Relaxed structures from a DFT study of the reaction SiH3CH3(g) → SiH3* + CH3* (dissociative adsorption) at neighbouring atoms of two dimers in one row (bare Ge and bare Ge) on otherwise H-covered Si(001)-2×1

They can include metastable forms and reference structures, such as a clean host or a free molecule. Learned potentials proposed many of the starting structures, and made any amorphous part.

A slab (CGe2H52Si111), relaxed in r2SCAN+rVV10 with the first 64 atoms held:
166
Lattice="15.3748 0 0 0 15.3748 0 0 0 27.5" pbc="T T F"
H 1.922 0.789 6
H 5.766 0.789 6
H 9.609 0.789 6
H 13.453 0.789 6
H 1.922 3.055 6
H 5.766 3.055 6
H 9.609 3.055 6
H 13.453 3.055 6
H 1.922 4.633 6
H 5.766 4.633 6
H 9.609 4.633 6
H 13.453 4.633 6
H 1.922 6.899 6
H 5.766 6.899 6
H 9.609 6.899 6
H 13.453 6.899 6
H 1.922 8.476 6
H 5.766 8.476 6
H 9.609 8.476 6
H 13.453 8.476 6
H 1.922 10.742 6
H 5.766 10.742 6
H 9.609 10.742 6
H 13.453 10.742 6
H 1.922 12.32 6
H 5.766 12.32 6
H 9.609 12.32 6
H 13.453 12.32 6
H 1.922 14.586 6
H 5.766 14.586 6
H 9.609 14.586 6
H 13.453 14.586 6
Si 1.922 1.922 6.968
Si 5.766 1.922 6.968
Si 9.609 1.922 6.968
Si 13.453 1.922 6.968
Si 1.922 5.766 6.968
Si 5.766 5.766 6.968
Si 9.609 5.766 6.968
Si 13.453 5.766 6.968
Si 1.922 9.609 6.968
Si 5.766 9.609 6.968
Si 9.609 9.609 6.968
Si 13.453 9.609 6.968
Si 1.922 13.453 6.968
Si 5.766 13.453 6.968
Si 9.609 13.453 6.968
Si 13.453 13.453 6.968
Si 0 1.922 8.327
Si 3.844 1.922 8.327
Si 7.687 1.922 8.327
Si 11.531 1.922 8.327
Si 0 5.766 8.327
Si 3.844 5.766 8.327
Si 7.687 5.766 8.327
Si 11.531 5.766 8.327
Si 0 9.609 8.327
Si 3.844 9.609 8.327
Si 7.687 9.609 8.327
Si 11.531 9.609 8.327
Si 0 13.453 8.327
Si 3.844 13.453 8.327
Si 7.687 13.453 8.327
Si 11.531 13.453 8.327
Si 3.882 -0.001 9.688
Si 7.657 0 9.687
Si 11.562 0.001 9.685
Si 15.342 0 9.684
Si 3.871 3.842 9.678
Si 7.652 3.844 9.681
Si 11.567 3.843 9.679
Si 15.343 3.842 9.68
Si 3.879 7.689 9.685
Si 7.658 7.688 9.685
Si 11.565 7.688 9.683
Si 15.343 7.688 9.683
Si 3.875 11.533 9.682
Si 7.652 11.529 9.689
Si 11.556 11.529 9.69
Si 15.34 11.532 9.683
Si 1.921 3.84 10.957
Si 9.61 3.829 10.95
Si 1.923 7.69 10.958
Si 9.612 7.7 10.962
Si 1.921 11.535 10.956
Si 9.601 11.535 10.974
Si 1.923 15.373 10.956
Si 9.61 15.36 10.963
Si 5.757 3.832 11.115
Si 13.456 3.835 11.119
Si 5.77 7.701 11.128
Si 13.454 7.693 11.123
Si 5.758 11.546 11.127
Si 13.451 11.54 11.122
Si 5.771 15.365 11.134
Si 13.452 15.371 11.124
Si 1.922 1.919 12.274
Si 9.609 1.913 12.273
Si 1.92 5.764 12.269
Si 9.628 5.762 12.254
Si 1.92 9.613 12.273
Si 9.609 9.608 12.307
Si 9.591 13.449 12.299
Si 1.923 13.454 12.277
Si 5.766 1.92 12.527
Si 13.452 1.918 12.525
Si 5.738 5.76 12.501
Si 13.464 5.76 12.508
Si 5.767 9.626 12.529
Si 13.451 9.62 12.519
Si 13.438 13.456 12.533
Si 5.798 13.453 12.552
Si 7.772 5.688 13.713
Si 0.108 1.918 13.766
Si 3.735 1.918 13.767
Si 7.797 1.906 13.768
Si 11.421 1.908 13.766
Si 11.443 5.749 13.754
Si 0.107 5.761 13.761
Si 3.727 5.762 13.77
Si 0.103 9.619 13.759
Si 3.733 9.619 13.768
Si 11.44 9.67 13.782
Si 7.773 9.833 13.793
Si 7.815 13.382 13.82
Si 11.41 13.432 13.778
Si 0.103 13.455 13.762
Si 3.744 13.454 13.762
Ge 8.481 7.745 14.669
Si 10.912 7.702 14.946
Si 0.714 3.841 14.985
Si 3.122 3.838 14.987
Si 8.421 3.823 14.986
Si 10.827 3.836 14.983
Si 0.7 7.691 14.971
Si 3.103 7.691 14.971
Si 0.712 11.536 14.986
Si 3.12 11.541 14.988
Si 10.757 11.548 15.034
Si 0.717 15.372 14.985
Si 3.126 15.37 14.986
Si 8.391 15.352 14.977
Si 10.801 15.363 14.985
Ge 8.272 11.576 15.424
H 11.47 11.539 16.35
H 0.182 0 16.379
H 3.659 0.001 16.381
H 7.872 0.018 16.378
H 11.34 0.008 16.378
H 0.179 3.846 16.379
H 3.658 3.848 16.382
H 7.87 3.875 16.375
H 11.356 3.852 16.38
H 0.177 7.687 16.37
H 3.6 7.677 16.379
H 11.258 7.668 16.397
H 0.176 11.53 16.379
H 3.653 11.536 16.384
H 8.059 7.71 16.529
H 5.995 6.483 16.622
H 5.622 9.529 16.556
Si 6.77 7.506 17.359
C 5.922 9.142 17.531
H 6.58 9.876 17.996
H 5.023 9.032 18.142
H 7.288 6.949 18.632

A slab (CGe2H52Si111), relaxed in r2SCAN+rVV10 with the first 64 atoms held:
166
Lattice="15.3748 0 0 0 15.3748 0 0 0 27.5" pbc="T T F"
H 1.922 0.789 6
H 5.766 0.789 6
H 9.609 0.789 6
H 13.453 0.789 6
H 1.922 3.055 6
H 5.766 3.055 6
H 9.609 3.055 6
H 13.453 3.055 6
H 1.922 4.633 6
H 5.766 4.633 6
H 9.609 4.633 6
H 13.453 4.633 6
H 1.922 6.899 6
H 5.766 6.899 6
H 9.609 6.899 6
H 13.453 6.899 6
H 1.922 8.476 6
H 5.766 8.476 6
H 9.609 8.476 6
H 13.453 8.476 6
H 1.922 10.742 6
H 5.766 10.742 6
H 9.609 10.742 6
H 13.453 10.742 6
H 1.922 12.32 6
H 5.766 12.32 6
H 9.609 12.32 6
H 13.453 12.32 6
H 1.922 14.586 6
H 5.766 14.586 6
H 9.609 14.586 6
H 13.453 14.586 6
Si 1.922 1.922 6.968
Si 5.766 1.922 6.968
Si 9.609 1.922 6.968
Si 13.453 1.922 6.968
Si 1.922 5.766 6.968
Si 5.766 5.766 6.968
Si 9.609 5.766 6.968
Si 13.453 5.766 6.968
Si 1.922 9.609 6.968
Si 5.766 9.609 6.968
Si 9.609 9.609 6.968
Si 13.453 9.609 6.968
Si 1.922 13.453 6.968
Si 5.766 13.453 6.968
Si 9.609 13.453 6.968
Si 13.453 13.453 6.968
Si 0 1.922 8.327
Si 3.844 1.922 8.327
Si 7.687 1.922 8.327
Si 11.531 1.922 8.327
Si 0 5.766 8.327
Si 3.844 5.766 8.327
Si 7.687 5.766 8.327
Si 11.531 5.766 8.327
Si 0 9.609 8.327
Si 3.844 9.609 8.327
Si 7.687 9.609 8.327
Si 11.531 9.609 8.327
Si 0 13.453 8.327
Si 3.844 13.453 8.327
Si 7.687 13.453 8.327
Si 11.531 13.453 8.327
Si 3.87 0.002 9.678
Si 7.652 0 9.681
Si 11.566 -0.001 9.681
Si 15.343 0.001 9.681
Si 3.881 3.844 9.687
Si 7.657 3.844 9.687
Si 11.562 3.843 9.685
Si 15.341 3.844 9.685
Si 3.874 7.685 9.681
Si 7.652 7.689 9.688
Si 11.558 7.689 9.689
Si 15.34 7.686 9.684
Si 3.879 11.53 9.684
Si 7.658 11.531 9.685
Si 11.566 11.531 9.683
Si 15.343 11.531 9.683
Si 1.92 0.002 10.958
Si 9.609 0.014 10.952
Si 1.923 3.846 10.956
Si 9.611 3.859 10.964
Si 1.92 7.684 10.956
Si 9.604 7.681 10.97
Si 1.923 11.528 10.958
Si 9.613 11.519 10.961
Si 5.757 0.012 11.113
Si 13.456 0.007 11.122
Si 13.451 3.849 11.126
Si 5.77 3.853 11.132
Si 5.758 7.672 11.123
Si 13.453 7.679 11.125
Si 5.77 11.519 11.126
Si 13.454 11.525 11.125
Si 1.921 1.924 12.273
Si 9.609 1.93 12.273
Si 1.923 5.765 12.277
Si 9.59 5.77 12.299
Si 1.923 9.605 12.272
Si 9.612 9.608 12.3
Si 1.92 13.453 12.27
Si 9.623 13.455 12.258
Si 5.765 1.924 12.525
Si 13.452 1.926 12.527
Si 5.795 5.765 12.549
Si 13.437 5.765 12.537
Si 5.766 9.592 12.522
Si 13.455 9.6 12.525
Si 5.737 13.46 12.499
Si 13.467 13.457 12.514
Si 7.766 13.533 13.721
Si 0.108 1.925 13.767
Si 3.735 1.926 13.766
Si 7.795 1.939 13.765
Si 11.42 1.937 13.768
Si 0.104 5.765 13.764
Si 3.744 5.766 13.761
Si 7.811 5.837 13.817
Si 11.407 5.789 13.783
Si 7.774 9.385 13.778
Si 11.438 9.548 13.782
Si 0.111 9.603 13.765
Si 3.737 9.598 13.763
Si 0.113 13.453 13.768
Si 3.728 13.455 13.768
Si 11.441 13.472 13.754
Ge 8.466 11.468 14.671
Si 10.902 11.518 14.938
Si 0.717 0.003 14.985
Si 3.125 0.005 14.985
Si 8.418 0.026 14.989
Si 10.823 0.009 14.986
Si 0.719 3.847 14.985
Si 3.127 3.849 14.985
Si 8.387 3.868 14.976
Si 10.798 3.856 14.986
Si 0.718 7.683 14.987
Si 3.127 7.68 14.987
Si 10.743 7.674 15.035
Si 0.72 11.526 14.982
Si 3.13 11.524 14.978
Ge 8.253 7.649 15.414
H 0.184 3.843 16.38
H 3.661 3.843 16.379
H 7.867 3.827 16.377
H 11.334 3.836 16.38
H 0.181 7.687 16.381
H 3.662 7.688 16.381
H 11.451 7.689 16.356
H 7.745 11.406 16.425
H 0.19 11.53 16.378
H 3.666 11.531 16.374
H 11.269 11.555 16.386
H 0.182 15.373 16.38
H 3.661 15.373 16.379
H 7.865 15.357 16.376
H 11.352 15.366 16.383
H 9.979 9.882 17.811
H 9.053 12.837 17.847
Si 8.222 11.613 17.882
H 8.457 9.226 18.418
C 9.117 10.093 18.446
H 6.952 11.869 18.601
H 9.473 10.232 19.469

A slab (CGe2H52Si111), relaxed in r2SCAN+rVV10 with the first 64 atoms held:
166
Lattice="15.3748 0 0 0 15.3748 0 0 0 27.5" pbc="T T F"
H 1.922 0.789 6
H 5.766 0.789 6
H 9.609 0.789 6
H 13.453 0.789 6
H 1.922 3.055 6
H 5.766 3.055 6
H 9.609 3.055 6
H 13.453 3.055 6
H 1.922 4.633 6
H 5.766 4.633 6
H 9.609 4.633 6
H 13.453 4.633 6
H 1.922 6.899 6
H 5.766 6.899 6
H 9.609 6.899 6
H 13.453 6.899 6
H 1.922 8.476 6
H 5.766 8.476 6
H 9.609 8.476 6
H 13.453 8.476 6
H 1.922 10.742 6
H 5.766 10.742 6
H 9.609 10.742 6
H 13.453 10.742 6
H 1.922 12.32 6
H 5.766 12.32 6
H 9.609 12.32 6
H 13.453 12.32 6
H 1.922 14.586 6
H 5.766 14.586 6
H 9.609 14.586 6
H 13.453 14.586 6
Si 1.922 1.922 6.968
Si 5.766 1.922 6.968
Si 9.609 1.922 6.968
Si 13.453 1.922 6.968
Si 1.922 5.766 6.968
Si 5.766 5.766 6.968
Si 9.609 5.766 6.968
Si 13.453 5.766 6.968
Si 1.922 9.609 6.968
Si 5.766 9.609 6.968
Si 9.609 9.609 6.968
Si 13.453 9.609 6.968
Si 1.922 13.453 6.968
Si 5.766 13.453 6.968
Si 9.609 13.453 6.968
Si 13.453 13.453 6.968
Si 0 1.922 8.327
Si 3.844 1.922 8.327
Si 7.687 1.922 8.327
Si 11.531 1.922 8.327
Si 0 5.766 8.327
Si 3.844 5.766 8.327
Si 7.687 5.766 8.327
Si 11.531 5.766 8.327
Si 0 9.609 8.327
Si 3.844 9.609 8.327
Si 7.687 9.609 8.327
Si 11.531 9.609 8.327
Si 0 13.453 8.327
Si 3.844 13.453 8.327
Si 7.687 13.453 8.327
Si 11.531 13.453 8.327
Si 3.874 0.001 9.681
Si 7.655 -0.001 9.684
Si 11.568 0 9.68
Si 15.344 0.001 9.682
Si 3.874 3.843 9.681
Si 7.655 3.844 9.684
Si 11.567 3.843 9.68
Si 15.344 3.843 9.682
Si 3.875 7.687 9.684
Si 7.656 7.689 9.689
Si 11.56 7.689 9.688
Si 15.343 7.687 9.683
Si 3.875 11.531 9.684
Si 7.656 11.529 9.689
Si 11.559 11.53 9.688
Si 15.342 11.532 9.683
Si 1.922 0.001 10.958
Si 9.613 0 10.953
Si 1.922 3.843 10.958
Si 9.613 3.843 10.953
Si 1.922 7.688 10.96
Si 9.607 7.693 10.973
Si 1.921 11.531 10.959
Si 9.606 11.526 10.973
Si 5.762 0.003 11.12
Si 13.456 0.003 11.121
Si 5.762 3.841 11.121
Si 13.456 3.84 11.12
Si 5.763 7.686 11.126
Si 13.454 7.685 11.123
Si 5.763 11.531 11.127
Si 13.454 11.534 11.123
Si 1.922 1.922 12.274
Si 9.612 1.922 12.267
Si 1.921 5.765 12.274
Si 9.615 5.765 12.275
Si 1.923 9.61 12.276
Si 9.618 9.61 12.314
Si 1.921 13.453 12.273
Si 9.614 13.453 12.276
Si 5.763 1.922 12.525
Si 13.454 1.922 12.525
Si 5.755 5.761 12.522
Si 13.457 5.759 12.519
Si 5.747 9.608 12.528
Si 13.462 9.61 12.52
Si 5.755 13.458 12.521
Si 13.457 13.458 12.521
Si 7.785 5.726 13.749
Si 7.784 13.49 13.749
Si 0.109 1.922 13.767
Si 3.734 1.922 13.769
Si 7.797 1.922 13.758
Si 11.422 1.921 13.762
Si 0.106 5.762 13.764
Si 3.73 5.764 13.772
Si 11.433 5.757 13.763
Si 0.109 9.611 13.765
Si 3.726 9.609 13.781
Si 7.76 9.61 13.776
Si 11.453 9.611 13.783
Si 0.108 13.455 13.766
Si 3.731 13.453 13.769
Si 11.432 13.459 13.765
Si 0.716 0 14.987
Si 3.124 0.001 14.988
Si 8.404 0.013 14.982
Si 10.812 0.003 14.986
Si 0.716 3.843 14.987
Si 3.124 3.842 14.99
Si 8.405 3.83 14.983
Si 10.813 3.84 14.985
Si 0.705 7.685 14.982
Si 3.111 7.684 14.99
Ge 8.416 7.666 14.984
Si 10.87 7.68 14.988
Si 0.712 11.533 14.986
Si 3.121 11.535 14.993
Si 10.863 11.538 14.991
Ge 8.408 11.55 14.991
H 5.825 9.522 16.181
H 0.18 0 16.38
H 3.66 0 16.382
H 7.861 0.008 16.373
H 11.347 0.007 16.38
H 0.178 3.843 16.38
H 3.659 3.843 16.384
H 7.863 3.834 16.374
H 11.348 3.838 16.379
H 0.168 7.685 16.375
H 3.622 7.676 16.392
H 11.396 7.668 16.384
H 0.173 11.533 16.378
H 3.65 11.542 16.389
H 11.39 11.551 16.387
H 6.105 7.549 17.539
Si 6.063 9.034 17.568
H 8.511 9.408 17.682
C 7.647 9.737 18.264
H 7.628 10.828 18.255
H 4.899 9.451 18.394
H 7.792 9.408 19.294

A slab (CGe2H52Si111), relaxed in r2SCAN+rVV10 with the first 64 atoms held:
166
Lattice="15.3748 0 0 0 15.3748 0 0 0 27.5" pbc="T T F"
H 1.922 0.789 6
H 5.766 0.789 6
H 9.609 0.789 6
H 13.453 0.789 6
H 1.922 3.055 6
H 5.766 3.055 6
H 9.609 3.055 6
H 13.453 3.055 6
H 1.922 4.633 6
H 5.766 4.633 6
H 9.609 4.633 6
H 13.453 4.633 6
H 1.922 6.899 6
H 5.766 6.899 6
H 9.609 6.899 6
H 13.453 6.899 6
H 1.922 8.476 6
H 5.766 8.476 6
H 9.609 8.476 6
H 13.453 8.476 6
H 1.922 10.742 6
H 5.766 10.742 6
H 9.609 10.742 6
H 13.453 10.742 6
H 1.922 12.32 6
H 5.766 12.32 6
H 9.609 12.32 6
H 13.453 12.32 6
H 1.922 14.586 6
H 5.766 14.586 6
H 9.609 14.586 6
H 13.453 14.586 6
Si 1.922 1.922 6.968
Si 5.766 1.922 6.968
Si 9.609 1.922 6.968
Si 13.453 1.922 6.968
Si 1.922 5.766 6.968
Si 5.766 5.766 6.968
Si 9.609 5.766 6.968
Si 13.453 5.766 6.968
Si 1.922 9.609 6.968
Si 5.766 9.609 6.968
Si 9.609 9.609 6.968
Si 13.453 9.609 6.968
Si 1.922 13.453 6.968
Si 5.766 13.453 6.968
Si 9.609 13.453 6.968
Si 13.453 13.453 6.968
Si 0 1.922 8.327
Si 3.844 1.922 8.327
Si 7.687 1.922 8.327
Si 11.531 1.922 8.327
Si 0 5.766 8.327
Si 3.844 5.766 8.327
Si 7.687 5.766 8.327
Si 11.531 5.766 8.327
Si 0 9.609 8.327
Si 3.844 9.609 8.327
Si 7.687 9.609 8.327
Si 11.531 9.609 8.327
Si 0 13.453 8.327
Si 3.844 13.453 8.327
Si 7.687 13.453 8.327
Si 11.531 13.453 8.327
Si 3.874 0.001 9.681
Si 7.656 0 9.684
Si 11.567 0 9.68
Si 15.343 0.001 9.681
Si 3.875 3.843 9.681
Si 7.656 3.844 9.684
Si 11.567 3.843 9.68
Si 15.343 3.843 9.681
Si 3.876 7.687 9.684
Si 7.657 7.689 9.689
Si 11.559 7.689 9.689
Si 15.342 7.687 9.683
Si 3.876 11.531 9.684
Si 7.657 11.529 9.689
Si 11.558 11.53 9.689
Si 15.342 11.531 9.683
Si 1.921 0.001 10.957
Si 9.613 0 10.953
Si 1.922 3.843 10.957
Si 9.613 3.844 10.954
Si 1.921 7.688 10.958
Si 9.606 7.694 10.975
Si 1.921 11.531 10.958
Si 9.606 11.524 10.976
Si 5.762 0.004 11.12
Si 13.456 0.002 11.121
Si 5.763 3.841 11.121
Si 13.456 3.841 11.12
Si 5.763 7.686 11.126
Si 13.453 7.685 11.124
Si 5.764 11.532 11.127
Si 13.453 11.533 11.123
Si 1.922 1.922 12.273
Si 9.612 1.922 12.268
Si 1.92 5.765 12.272
Si 9.614 5.766 12.277
Si 1.921 9.61 12.275
Si 9.618 9.609 12.319
Si 1.92 13.454 12.272
Si 9.614 13.453 12.276
Si 5.764 1.922 12.525
Si 13.453 1.922 12.524
Si 5.758 5.761 12.522
Si 13.455 5.759 12.52
Si 5.749 9.608 12.527
Si 13.459 9.61 12.521
Si 5.757 13.459 12.52
Si 13.455 13.459 12.521
Si 7.784 13.491 13.749
Si 0.108 1.922 13.766
Si 3.734 1.922 13.767
Si 7.798 1.921 13.759
Si 11.422 1.922 13.764
Si 7.785 5.729 13.752
Si 0.106 5.762 13.763
Si 3.73 5.764 13.767
Si 11.432 5.76 13.765
Si 0.108 9.61 13.765
Si 3.727 9.609 13.777
Si 7.76 9.605 13.782
Si 11.453 9.61 13.788
Si 0.107 13.455 13.764
Si 3.731 13.456 13.765
Si 11.431 13.458 13.766
Si 0.716 0.001 14.986
Si 3.124 0.001 14.987
Si 8.405 0.013 14.984
Si 10.813 0.002 14.986
Si 0.715 3.843 14.986
Si 3.124 3.843 14.987
Si 8.405 3.83 14.983
Si 10.813 3.841 14.985
Si 0.709 7.685 14.982
Si 3.116 7.682 14.988
Ge 8.412 7.667 15.002
Si 10.866 7.681 14.993
Si 0.712 11.533 14.984
Si 3.119 11.537 14.987
Si 10.862 11.538 14.993
Ge 8.411 11.551 14.99
H 0.18 0 16.379
H 3.66 0 16.38
H 7.863 0.009 16.375
H 11.347 0.006 16.38
H 0.179 3.844 16.379
H 3.659 3.844 16.381
H 7.864 3.833 16.374
H 11.347 3.839 16.379
H 0.173 7.684 16.376
H 3.635 7.674 16.387
H 11.396 7.665 16.387
H 0.176 11.532 16.378
H 3.649 11.547 16.383
H 11.385 11.553 16.39
H 5.87 9.87 16.468
H 8.785 9.627 17.292
H 5.996 8.354 17.368
C 6.025 9.441 17.461
H 5.189 9.749 18.091
Si 7.652 9.994 18.192
H 7.678 11.463 18.413
H 7.885 9.324 19.498
